Relaxed surfaces of VRhO4 (P21)

Miller indices refer to the conventional cell with roughly a = 5.8 Å, b = 4.6 Å, c = 5.4 Å, beta = 122.4°. A slab's termination, or an adsorbate's site, needn't be the most stable one. Unless it was free, the lattice is the bulk crystal's, which may come from another functional.

A (001) slab with H2O added as an adsorbate (2 H, 33 O, 8 Rh and 8 V atoms), relaxed in r2SCAN+U with the first 16 atoms held:
51
Lattice="4.6282 5.8162 0 -4.6282 5.8162 0 0 0 23.271" pbc="T T F"
O -1.519 2.011 6.092
O -1.707 5.164 6.081
O 2.921 5.165 6.081
O -1.518 7.827 6.091
Rh -0.828 3.642 7.043
V -1.174 6.458 7.033
V 3.453 6.458 7.032
Rh -0.829 9.458 7.043
O 0.131 5.226 7.749
O 0.133 2.095 7.835
O 0.132 7.911 7.836
O 0.129 11.042 7.75
O -2.259 3.498 8.31
O 2.37 3.498 8.311
O -2.25 6.595 8.417
O 2.378 6.596 8.417
V 1.231 2.297 9.204
Rh -3.175 5.059 9.232
Rh 1.462 5.056 9.238
V 1.236 8.105 9.2
O 0.59 0.84 10.108
O 0.444 3.533 10.129
O 0.592 6.654 10.108
O 0.45 9.348 10.125
O -1.872 8.101 10.636
O 2.758 8.1 10.648
O -1.728 4.981 10.661
O 2.918 4.976 10.659
Rh -0.862 6.585 11.526
Rh 3.77 6.577 11.528
V -1.099 3.536 11.571
V -1.056 9.313 11.569
O 0.039 5.04 12.362
O 0.054 10.858 12.362
O 0.032 2.333 12.472
O 0.068 8.145 12.455
O 2.454 3.737 12.933
O -2.207 3.75 12.935
O -2.203 6.417 13
O 2.408 6.399 12.976
Rh 1.487 2.199 13.713
V -3.494 5.19 13.725
V 1.145 5.184 13.715
Rh 1.526 8.006 13.784
O 0.831 3.819 14.69
O -4.074 6.505 14.684
O 0.646 6.458 14.726
O 0.787 9.659 14.686
H -0.886 1.545 15.042
O 2.949 7.903 15.287
H 2.516 7.435 16.012

A (001) slab with H2O added as an adsorbate (2 H, 33 O, 8 Rh and 8 V atoms), relaxed in r2SCAN+U with the first 16 atoms held:
51
Lattice="4.6282 5.8162 0 -4.6282 5.8162 0 0 0 23.271" pbc="T T F"
O -1.519 2.011 6.092
O -1.707 5.164 6.081
O 2.921 5.165 6.081
O -1.518 7.827 6.091
Rh -0.828 3.642 7.043
V -1.174 6.458 7.033
V 3.453 6.458 7.032
Rh -0.829 9.458 7.043
O 0.131 5.226 7.749
O 0.133 2.095 7.835
O 0.132 7.911 7.836
O 0.129 11.042 7.75
O -2.259 3.498 8.31
O 2.37 3.498 8.311
O -2.25 6.595 8.417
O 2.378 6.596 8.417
V 1.231 2.292 9.198
Rh -3.167 5.057 9.24
Rh 1.454 5.059 9.233
V 1.232 8.113 9.199
O 0.588 0.84 10.106
O 0.445 3.529 10.126
O 0.588 6.654 10.105
O 0.439 9.351 10.122
O -1.722 4.97 10.67
O 2.902 4.988 10.662
O -1.874 8.102 10.652
O 2.748 8.111 10.653
Rh -0.861 6.572 11.525
Rh 3.77 6.593 11.529
V -1.056 3.494 11.596
V -1.084 9.353 11.554
O 0.066 5.04 12.349
O 0.062 10.874 12.347
O 0.048 8.148 12.448
O 0.072 2.327 12.472
O 2.455 3.757 12.938
O -2.166 3.739 12.971
O -2.201 6.402 12.995
O 2.447 6.426 13.023
V -3.484 5.187 13.717
V 1.146 5.2 13.716
Rh 1.474 8.011 13.716
Rh 1.559 2.207 13.789
O 0.829 3.856 14.686
O -3.98 6.462 14.697
O 0.551 6.496 14.675
O 0.726 9.615 14.666
H -0.947 7.269 15.068
H -1.014 8.801 15.12
O -1.583 8.01 15.216

A (001) slab with NH3 added as an adsorbate (3 H, 1 N, 32 O, 8 Rh and 8 V atoms), relaxed in r2SCAN+U with the first 16 atoms held:
52
Lattice="4.6282 5.8162 0 -4.6282 5.8162 0 0 0 23.271" pbc="T T F"
O -1.519 2.011 6.092
O -1.707 5.164 6.081
O 2.921 5.165 6.081
O -1.518 7.827 6.091
Rh -0.828 3.642 7.043
V -1.174 6.458 7.033
V 3.453 6.458 7.032
Rh -0.829 9.458 7.043
O 0.131 5.226 7.749
O 0.133 2.095 7.835
O 0.132 7.911 7.836
O 0.129 11.042 7.75
O -2.259 3.498 8.31
O 2.37 3.498 8.311
O -2.25 6.595 8.417
O 2.378 6.596 8.417
V 1.235 2.299 9.21
Rh -3.174 5.057 9.228
Rh 1.454 5.059 9.232
V 1.231 8.102 9.201
O 0.601 0.839 10.112
O 0.438 3.536 10.125
O 0.589 6.654 10.109
O 0.448 9.347 10.119
O 2.763 8.085 10.641
O -1.737 4.981 10.655
O 2.903 4.984 10.662
O -1.856 8.135 10.657
Rh -0.879 6.586 11.53
Rh 3.793 6.561 11.541
V -1.123 3.529 11.555
V -1.053 9.391 11.582
O 0.032 5.04 12.369
O 0.09 10.84 12.366
O 0.019 2.321 12.453
O 0.031 8.122 12.452
O -2.234 3.69 12.913
O 2.432 3.726 12.956
O -2.22 6.434 12.98
O 2.449 6.395 13.012
Rh 1.452 2.167 13.705
V 1.156 5.142 13.701
Rh 1.452 7.955 13.712
V -3.455 5.154 13.877
O 0.621 9.551 14.638
O 0.498 0.659 14.678
O 0.76 3.798 14.687
O 0.63 6.423 14.708
H -1.237 4.307 15.27
N -1.872 5.093 15.401
H -1.266 5.911 15.426
H -2.324 4.989 16.303

A (001) slab with NH3 added as an adsorbate (3 H, 1 N, 32 O, 8 Rh and 8 V atoms), relaxed in r2SCAN+U with the first 16 atoms held:
52
Lattice="4.6282 5.8162 0 -4.6282 5.8162 0 0 0 23.271" pbc="T T F"
O -1.519 2.011 6.092
O -1.707 5.164 6.081
O 2.921 5.165 6.081
O -1.518 7.827 6.091
Rh -0.828 3.642 7.043
V -1.174 6.458 7.033
V 3.453 6.458 7.032
Rh -0.829 9.458 7.043
O 0.131 5.226 7.749
O 0.133 2.095 7.835
O 0.132 7.911 7.836
O 0.129 11.042 7.75
O -2.259 3.498 8.31
O 2.37 3.498 8.311
O -2.25 6.595 8.417
O 2.378 6.596 8.417
V 1.232 2.298 9.2
Rh -3.175 5.059 9.233
Rh 1.463 5.058 9.241
V 1.232 8.108 9.196
O 0.587 0.839 10.108
O 0.441 3.533 10.131
O 0.591 6.655 10.103
O 0.446 9.347 10.122
O -1.88 8.105 10.637
O -1.729 4.977 10.665
O 2.915 4.979 10.663
O 2.755 8.103 10.662
Rh -0.862 6.589 11.517
Rh 3.771 6.574 11.533
V -1.081 3.534 11.565
V -1.058 9.306 11.581
O 0.059 5.062 12.358
O 0.061 8.147 12.446
O 0.064 10.858 12.36
O 0.04 2.331 12.478
O 2.45 3.742 12.941
O -2.171 3.761 12.957
O -2.178 6.426 13.008
O 2.431 6.401 13.004
Rh 1.497 2.194 13.716
V -3.469 5.18 13.713
V 1.152 5.198 13.716
Rh 1.559 8.024 13.809
O 0.793 3.813 14.687
O -3.986 6.477 14.705
O 0.656 6.461 14.729
O 0.823 9.667 14.716
H -1.041 1.381 15.204
H -1.039 3.013 15.186
N -1.654 2.199 15.267
H 2.514 8.033 16.171

A (001) slab (32 O, 8 Rh and 8 V atoms), relaxed in r2SCAN+U with the first 16 atoms held:
48
Lattice="4.6282 5.8162 0 -4.6282 5.8162 0 0 0 23.271" pbc="T T F"
O -1.519 2.011 6.092
O -1.707 5.164 6.081
O 2.921 5.165 6.081
O -1.518 7.827 6.091
Rh -0.828 3.642 7.043
V -1.174 6.458 7.033
V 3.453 6.458 7.032
Rh -0.829 9.458 7.043
O 0.131 5.226 7.749
O 0.133 2.095 7.835
O 0.132 7.911 7.836
O 0.129 11.042 7.75
O -2.259 3.498 8.31
O 2.37 3.498 8.311
O -2.25 6.595 8.417
O 2.378 6.596 8.417
V 1.232 2.292 9.201
Rh -3.172 5.059 9.234
Rh 1.457 5.058 9.234
V 1.231 8.108 9.201
O 0.588 0.838 10.11
O 0.446 3.532 10.124
O 0.589 6.654 10.109
O 0.446 9.348 10.123
O -1.869 8.106 10.647
O -1.725 4.984 10.662
O 2.905 4.983 10.66
O 2.759 8.106 10.65
Rh -0.858 6.579 11.538
Rh 3.769 6.579 11.537
V -1.083 3.531 11.573
V -1.082 9.345 11.571
O 0.062 5.043 12.357
O 0.062 10.859 12.357
O 0.052 2.324 12.463
O 0.057 8.139 12.461
O -2.183 3.728 12.938
O 2.446 3.725 12.932
O -2.185 6.413 13.022
O 2.442 6.412 13.021
Rh 1.485 2.181 13.728
V -3.489 5.181 13.739
V 1.14 5.183 13.742
Rh 1.485 7.998 13.73
O 0.796 3.812 14.68
O -4.022 6.474 14.691
O 0.607 6.475 14.695
O 0.796 9.628 14.682
